Relaxed structures from a DFT study of an O vacancy holding one H in amorphous In-Ga-Zn oxide (In:Ga:Zn = 10:1:1)

They can include metastable forms and reference structures, such as a clean host or a free molecule. Learned potentials proposed many of the starting structures, and made any amorphous part.

A periodic cell (Ga6HIn60O104Zn6, charge +1), relaxed in HSE06:
177
Lattice="13.3499 0 0 0 13.3499 0 0 0 13.3499" pbc="T T T"
O 3.623 3.518 0.086
O 7.329 3.61 0.061
O 10.87 8.494 0.067
In 10.375 12.856 0.237
O 9.457 5.797 0.415
O 11.533 11.074 0.47
Zn 0.607 0.557 0.564
In 7.559 1.462 0.606
O 0.391 4.072 0.66
O 6.249 9.762 0.698
In 4.018 1.471 0.879
In 2.24 5.008 0.914
O 0.709 9.148 1
In 12.186 2.71 1.06
O 3.984 12.6 1.071
O 1.375 12.235 1.175
O 5.648 5.393 1.423
In 12.698 7.505 1.418
Zn 13.312 10.966 1.462
O 4.129 7.92 1.606
In 5.662 11.594 1.717
In 10.237 9.559 1.753
O 7.193 13.065 1.882
O 5.427 2.373 2.191
Ga 9.588 6.155 2.186
O 8.517 10.527 2.164
O 10.247 13.291 2.21
O 13.241 1.35 2.285
In 6.915 4.135 2.35
O 1.166 6.74 2.275
In 2.301 8.593 2.25
O 9.033 7.893 2.447
In 7.147 8.928 2.491
O 7.962 2.285 2.593
O 10.988 3.333 2.589
O 11.415 6.219 2.628
O 2.843 1.54 2.652
O 3.138 4.912 2.825
O 11.862 8.943 2.94
In 2.802 12.54 2.945
In 4.743 6.413 3.025
O 2.85 10.402 3.227
O 12.707 11.8 3.159
In 8.831 12.249 3.237
O 8.601 5.109 3.347
In 11.872 0.294 3.487
In 6.386 0.966 3.504
O 5.773 10.22 3.493
In 4.04 3.128 3.622
O 6.492 7.348 3.618
O 4.927 12.735 3.578
O 0.581 3.887 3.708
In 9.523 2.681 3.879
In 12.044 4.586 3.93
In 1.23 1.937 3.964
O 5.59 4.576 4.082
In 1.606 5.723 4.08
O 3.341 7.791 4.06
Ga 4.143 9.461 4.204
Zn 11.601 7.436 4.289
In 11.976 10.487 4.494
O 9.968 10.975 4.578
O 10.229 0.858 4.699
O 2.163 0.015 4.823
O 7.598 12.97 4.753
In 8.062 6.8 4.872
O 5.354 1.955 5.026
O 13.001 6.186 5.02
O 12.991 1.141 5.165
In 5.835 11.767 5.239
O 2.782 2.672 5.319
O 10.871 3.662 5.401
O 8.145 2.711 5.511
O 10.099 6.796 5.498
O 7.801 8.712 5.733
In 6.299 3.641 5.811
O 11.97 8.805 5.809
O 0.18 11.064 5.827
Zn 3.849 1 5.934
O 4.492 10.1 5.888
O 2.203 5.439 5.992
In 9.021 0.429 6.316
In 9.044 10.371 6.332
In 0.779 12.967 6.325
O 7.5 5.371 6.375
In 11.942 2.192 6.719
In 9.271 3.975 6.73
O 4.673 12.764 6.658
Ga 10.802 7.764 6.886
In 0.33 9.374 6.888
O 7.099 11.041 6.875
In 2.985 3.857 7.049
In 0.411 5.801 7.019
O 4.844 7.471 7.083
In 6.238 9.04 7.099
O 10.055 12.055 7.263
O 5.054 4.286 7.41
O 1.357 7.728 7.373
O 9.987 2.044 7.543
O 13.084 3.793 7.465
In 3.732 11.145 7.593
O 7.618 0.401 7.766
O 12.832 0.525 7.767
O 9.905 9.073 7.766
O 3.789 2.014 7.93
In 6.112 6.074 7.891
O 12.01 6.881 8.025
O 2.002 12.376 8.009
O 9.424 5.002 8.446
In 3.162 7.85 8.384
H 5.21 9.919 8.398
O 2.021 4.848 8.663
O 7.277 7.981 8.731
O 12.985 9.906 8.724
In 6.691 12.172 8.673
O 7.245 3.049 8.824
In 11.207 12.018 8.947
O 2.793 9.857 9.048
In 3.241 0.363 9.158
In 5.216 3.025 9.236
In 8.578 1.47 9.27
O 4.686 12.104 9.316
Ga 0.026 0.745 9.547
In 0.44 3.659 9.451
In 10.816 5.865 9.602
In 8.989 9.169 9.629
O 4.297 6.835 9.727
O 1.647 1.59 9.835
Ga 8.226 4.412 9.772
O 6.703 5.42 9.778
In 12.93 8.037 9.771
In 1.052 10.941 9.944
O 7.753 10.871 9.953
O 10.146 0.225 10.127
O 12.397 2.193 10.1
O 12.91 12.427 10.111
O 12.582 5.23 10.273
O 1.47 7.375 10.297
O 7.247 0.195 10.44
O 10.465 10.646 10.373
In 6.331 7.386 10.536
O 10.879 7.81 10.491
O 4.474 1.327 10.582
In 2.821 5.661 10.646
O 9.162 2.985 10.711
O 4.31 4.024 10.866
In 4.11 10.604 10.867
Zn 8.871 12.279 10.889
O 9.257 5.555 11.079
O 2.481 11.96 11.082
O 1.443 4.086 11.306
O 5.58 9.192 11.297
O 0.052 9.55 11.353
Ga 5.726 0.209 11.477
In 10.918 1.778 11.47
O 8.213 8.52 11.519
In 2.835 2.531 11.591
In 11.492 9.992 12.027
O 5.516 11.816 12.03
In 7.158 10.394 12.163
In 13.017 4.905 12.262
O 5.792 6.584 12.343
In 9.628 7.252 12.292
In 1.436 8.164 12.345
O 3.1 9.408 12.41
In 9.202 4.047 12.636
O 11.278 3.604 12.678
O 2.715 6.377 12.734
O 8.881 11.598 12.679
O 13.11 6.872 12.849
In 5.384 4.622 12.852
O 2.307 1.043 12.954
O 5.761 1.223 12.996
O 9.379 1.3 12.989
Zn 2.629 12.29 12.985
O 12.105 0.874 13.115
In 4.712 8.216 13.06
